Relaxed structures: C2/m BaBiO3(10-1) on Fd-3m ZnGa2O4(110)

1 cell of BaBiO3(10-1) on 1 of ZnGa2O4(110), with [010] along [1-10]; the film is strained by −3.9% and −4.0% in the plane and +3.3% along its normal. The learned potential PET-MAD placed the film on the substrate, for up to three pairs of terminations. DFT then relaxed up to 6 Å on each side of the interface, with the rest of the substrate held and the rest of the film rigid, and the same atoms of each slab alone.

The strained slab of C2/m BaBiO3(10-1) alone (16 Ba, 16 Bi and 48 O atoms), relaxed in r2SCAN+rVV10:
80
Lattice="5.8848 0 0 0 8.3223 0 0 0 38.4" pbc="T T F"
O 1.495 5.393 6.918
O 5.212 0.975 6.953
O 3.31 3.088 7.546
Ba 0.479 3.239 7.841
Bi 3.322 5.274 7.79
Bi 3.605 1.149 8.147
Ba 0.494 7.33 8.138
O 3.357 7.43 8.425
O 1.794 1.322 9.15
O 2.328 5.018 9.733
O 5.209 4.966 9.701
O 4.692 1.341 9.898
O 0.708 7.289 10.775
Bi 0.68 1.119 11.228
Ba 3.649 3.309 11.249
Bi 0.728 5.266 11.183
Ba 3.644 7.293 11.173
O 0.785 3.277 11.741
O 2.173 5.588 12.713
O 5.168 5.585 12.711
O 2.226 0.743 12.887
O 5.118 0.748 12.887
O 3.669 3.07 13.867
Bi 3.671 1.077 14.4
Ba 0.729 3.151 14.412
Bi 3.671 5.239 14.4
Ba 0.729 7.326 14.386
O 3.675 7.406 14.929
O 2.225 1.406 15.912
O 5.116 1.41 15.914
O 2.175 4.891 16.088
O 5.168 4.887 16.088
O 0.727 7.214 17.068
Bi 0.729 1.06 17.601
Ba 3.671 3.148 17.587
Bi 0.729 5.221 17.601
Ba 3.672 7.294 17.612
O 0.732 3.228 18.13
O 2.173 5.554 19.114
O 5.168 5.55 19.113
O 2.226 0.708 19.288
O 5.118 0.713 19.289
O 3.669 3.035 20.268
Bi 3.671 1.042 20.801
Ba 0.729 3.116 20.813
Bi 3.671 5.204 20.801
Ba 0.729 7.291 20.788
O 3.675 7.372 21.331
O 2.225 1.372 22.313
O 5.116 1.375 22.315
O 2.175 4.857 22.489
O 5.168 4.852 22.489
O 0.727 7.179 23.469
Bi 0.729 1.026 24.002
Ba 3.671 3.113 23.988
Bi 0.729 5.186 24.002
Ba 3.672 7.26 24.014
O 0.732 3.193 24.531
O 2.173 5.519 25.516
O 5.168 5.516 25.514
O 2.226 0.674 25.69
O 5.118 0.678 25.69
O 3.612 2.986 26.672
Bi 3.669 0.997 27.223
Ba 0.742 2.955 27.152
Bi 3.708 5.144 27.175
Ba 0.748 7.288 27.232
O 3.679 7.303 27.641
O 5.606 4.915 28.513
O 2.07 1.26 28.669
O 5.061 1.299 28.717
O 2.614 4.918 29.242
O 1.039 7.151 30.001
Bi 0.8 5.112 30.262
Ba 3.912 7.251 30.287
Bi 1.09 0.998 30.608
Ba 3.927 3.021 30.588
O 1.095 3.183 30.912
O 2.912 0.864 31.497
O 5.08 5.292 31.471

The interface (16 Ba, 16 Bi, 28 Ga, 104 O and 14 Zn atoms), relaxed in r2SCAN+rVV10:
178
Lattice="5.8848 0 0 0 8.3223 0 0 0 60.48" pbc="T T F"
O 2.953 4.869 6.828
O 2.944 1.288 7.208
Ga 2.947 3.179 7.251
Zn 2.944 6.181 8.222
O 1.428 7.407 8.532
O 4.459 7.407 8.532
Ga 1.605 0.915 8.61
Ga 4.281 0.913 8.613
O 1.551 2.928 8.577
O 4.336 2.924 8.582
Zn 0 3.943 8.835
O 0.002 0.962 9.716
Ga 0.002 7.223 9.789
O 2.943 1.165 9.981
Ga 2.942 3.124 10.063
O 2.942 5.07 10.093
O 0.001 5.299 10.105
Zn 0 2.032 11.427
Ga 1.485 5.237 11.445
Ga 4.399 5.237 11.444
O 1.31 7.183 11.429
O 4.574 7.184 11.43
O 1.576 3.222 11.464
O 4.307 3.221 11.464
Zn 2.942 8.228 11.503
O 2.942 5.106 12.774
O 0 5.296 12.774
Ga 2.942 3.121 12.908
Ga 0 7.282 12.908
O 0 0.945 13.043
O 2.942 1.135 13.043
Ga 1.471 1.04 14.379
Ga 4.414 1.04 14.379
O 1.605 3.026 14.379
O 4.279 3.026 14.379
Zn 0 4.161 14.379
Zn 2.942 6.242 14.379
O 1.337 7.377 14.379
O 4.548 7.377 14.379
O 0 0.945 15.716
O 2.942 1.135 15.716
Ga 2.942 3.121 15.851
Ga 0 7.282 15.851
O 2.942 5.106 15.985
O 0 5.296 15.985
Zn 2.942 0 17.322
Zn 0 2.081 17.322
O 1.605 3.216 17.322
O 4.279 3.216 17.322
Ga 1.471 5.202 17.322
Ga 4.414 5.202 17.322
O 1.337 7.187 17.322
O 4.548 7.187 17.322
O 2.942 5.106 18.659
O 0 5.296 18.659
Ga 2.942 3.121 18.793
Ga 0 7.282 18.793
O 0 0.945 18.927
O 2.942 1.135 18.927
Ga 1.471 1.04 20.264
Ga 4.414 1.04 20.264
O 1.605 3.026 20.264
O 4.279 3.026 20.264
Zn 0 4.161 20.264
Zn 2.942 6.242 20.264
O 1.337 7.377 20.264
O 4.548 7.377 20.264
O 0 0.945 21.601
O 2.942 1.135 21.601
Ga 2.942 3.121 21.735
Ga 0 7.282 21.735
O 2.942 5.106 21.87
O 0 5.296 21.87
Zn 2.942 8.23 23.135
Zn 0 2.056 23.204
O 1.587 3.225 23.186
O 4.297 3.225 23.186
Ga 1.478 5.223 23.196
Ga 4.407 5.223 23.196
O 1.309 7.175 23.213
O 4.575 7.175 23.213
O 2.942 5.092 24.532
O 0 5.266 24.549
O 2.942 1.162 24.638
Ga 2.942 3.139 24.626
Ga 0 7.206 24.834
O 0 0.994 24.912
Zn 0 3.881 25.834
Ga 1.6 0.923 26
Ga 4.286 0.923 25.999
O 1.606 2.944 26.098
O 4.278 2.946 26.094
O 1.394 7.407 26.099
O 4.489 7.406 26.097
Zn 2.942 6.209 26.261
O 2.945 1.119 27.362
Ga 2.945 3.174 27.562
O 2.936 5.034 27.752
O 1.641 2.865 29.014
O 4.276 2.881 28.997
O 5.879 0.626 29.92
Ba 2.954 0.698 29.935
Bi 0.004 6.775 30.024
Bi 0.008 2.659 30.176
Ba 2.954 4.776 30.271
O 0.02 4.635 30.76
O 1.5 7.006 31.453
O 4.451 6.993 31.524
O 1.439 2.284 31.847
O 4.454 2.3 31.845
O 2.939 4.607 32.933
Ba 0.005 0.477 33.211
Bi 2.944 2.595 33.312
Bi 2.947 6.765 33.273
Ba 0 4.643 33.35
O 2.953 0.6 33.797
O 1.495 2.914 34.797
O 4.386 2.917 34.799
O 1.445 6.399 34.973
O 4.438 6.394 34.972
O 5.882 0.399 35.952
Ba 2.942 0.479 36.497
Bi 5.884 2.567 36.486
Ba 2.941 4.655 36.472
Bi 5.884 6.728 36.485
O 0.002 4.735 37.015
O 1.443 7.061 37.999
O 4.438 7.058 37.997
O 1.496 2.216 38.173
O 4.388 2.22 38.173
O 2.939 4.543 39.153
Ba 5.883 0.476 39.673
Bi 2.941 2.55 39.686
Ba 5.884 4.623 39.698
Bi 2.941 6.711 39.686
O 2.945 0.557 40.216
O 1.495 2.879 41.198
O 4.386 2.882 41.2
O 1.445 6.364 41.374
O 4.438 6.359 41.374
O 5.882 0.364 42.354
Ba 2.942 0.445 42.898
Bi 5.884 2.533 42.887
Ba 2.941 4.62 42.873
Bi 5.884 6.694 42.887
O 0.002 4.7 43.416
O 1.443 7.026 44.401
O 4.438 7.023 44.399
O 1.496 2.181 44.575
O 4.388 2.186 44.575
O 2.939 4.508 45.555
Ba 5.883 0.442 46.074
Bi 2.941 2.515 46.088
Ba 5.884 4.588 46.099
Bi 2.941 6.677 46.088
O 2.945 0.522 46.617
O 1.495 2.844 47.599
O 4.386 2.848 47.602
O 1.445 6.329 47.776
O 4.438 6.325 47.775
O 5.824 0.326 48.767
Ba 2.927 4.591 49.214
Ba 2.888 0.35 49.279
Bi 5.826 2.479 49.346
Bi 5.861 6.651 49.285
O 5.88 4.65 49.753
O 3.949 2.335 50.597
O 4.359 6.945 50.746
O 1.416 7.044 50.777
O 1.048 2.259 51.565
O 2.759 4.633 51.787
Bi 2.912 2.484 52.422
Ba 5.826 4.654 52.417
Bi 2.877 6.601 52.45
O 2.99 0.344 52.621
Ba 5.811 0.066 52.785
O 4.451 6.345 53.641
O 1.257 6.427 53.612

The strained slab of C2/m BaBiO3(10-1) alone (16 Ba, 16 Bi and 48 O atoms), relaxed in r2SCAN+rVV10:
80
Lattice="5.8848 0 0 0 8.3223 0 0 0 38.4" pbc="T T F"
O 4.376 2.868 6.823
O 1.677 2.761 6.864
Ba 3.006 0.807 7.727
O 5.808 0.545 7.936
Bi 0.056 2.612 8.012
Ba 2.986 4.54 8.102
Bi 0.001 6.716 8.059
O 0.198 4.581 8.685
O 1.892 6.927 8.82
O 1.53 2.194 9.722
O 4.481 2.322 9.748
O 4.884 6.855 9.908
O 2.952 4.577 10.764
Ba 0.056 0.548 11.199
Bi 2.97 2.564 11.208
Bi 3.015 6.733 11.161
Ba 0.02 4.607 11.262
O 3.032 0.567 11.73
O 1.498 2.883 12.708
O 4.388 2.886 12.71
O 1.448 6.368 12.884
O 4.44 6.363 12.884
O 5.884 0.368 13.864
Ba 2.944 0.448 14.409
Bi 0.001 2.536 14.397
Ba 2.943 4.624 14.384
Bi 0.001 6.697 14.397
O 0.004 4.704 14.927
O 1.445 7.03 15.911
O 4.44 7.026 15.909
O 1.498 2.184 16.085
O 4.39 2.189 16.085
O 2.942 4.512 17.065
Ba 0.001 0.445 17.584
Bi 2.944 2.519 17.598
Ba 0.001 4.592 17.61
Bi 2.943 6.68 17.598
O 2.947 0.525 18.127
O 1.498 2.848 19.11
O 4.388 2.851 19.112
O 1.448 6.333 19.286
O 4.44 6.328 19.286
O 5.884 0.333 20.266
Ba 2.944 0.413 20.81
Bi 0.001 2.502 20.799
Ba 2.943 4.589 20.785
Bi 0.001 6.662 20.799
O 0.004 4.669 21.328
O 1.445 6.995 22.313
O 4.44 6.992 22.311
O 1.498 2.15 22.486
O 4.39 2.154 22.487
O 2.942 4.477 23.466
Ba 0.001 0.41 23.986
Bi 2.944 2.484 24
Ba 0.001 4.557 24.011
Bi 2.943 6.645 24
O 2.947 0.491 24.529
O 1.498 2.813 25.511
O 4.388 2.817 25.513
O 1.448 6.298 25.687
O 4.44 6.294 25.687
O 5.826 0.295 26.679
Ba 2.929 4.56 27.126
Ba 2.891 0.318 27.191
Bi 5.864 6.62 27.196
Bi 5.828 2.448 27.258
O 5.883 4.618 27.665
O 3.951 2.304 28.509
O 4.361 6.914 28.658
O 1.418 7.013 28.689
O 1.05 2.227 29.477
O 2.762 4.602 29.699
Bi 2.915 2.453 30.334
Ba 5.829 4.623 30.328
Bi 2.879 6.57 30.362
O 2.992 0.313 30.533
Ba 5.813 0.035 30.697
O 1.259 6.396 31.524
O 4.454 6.314 31.553
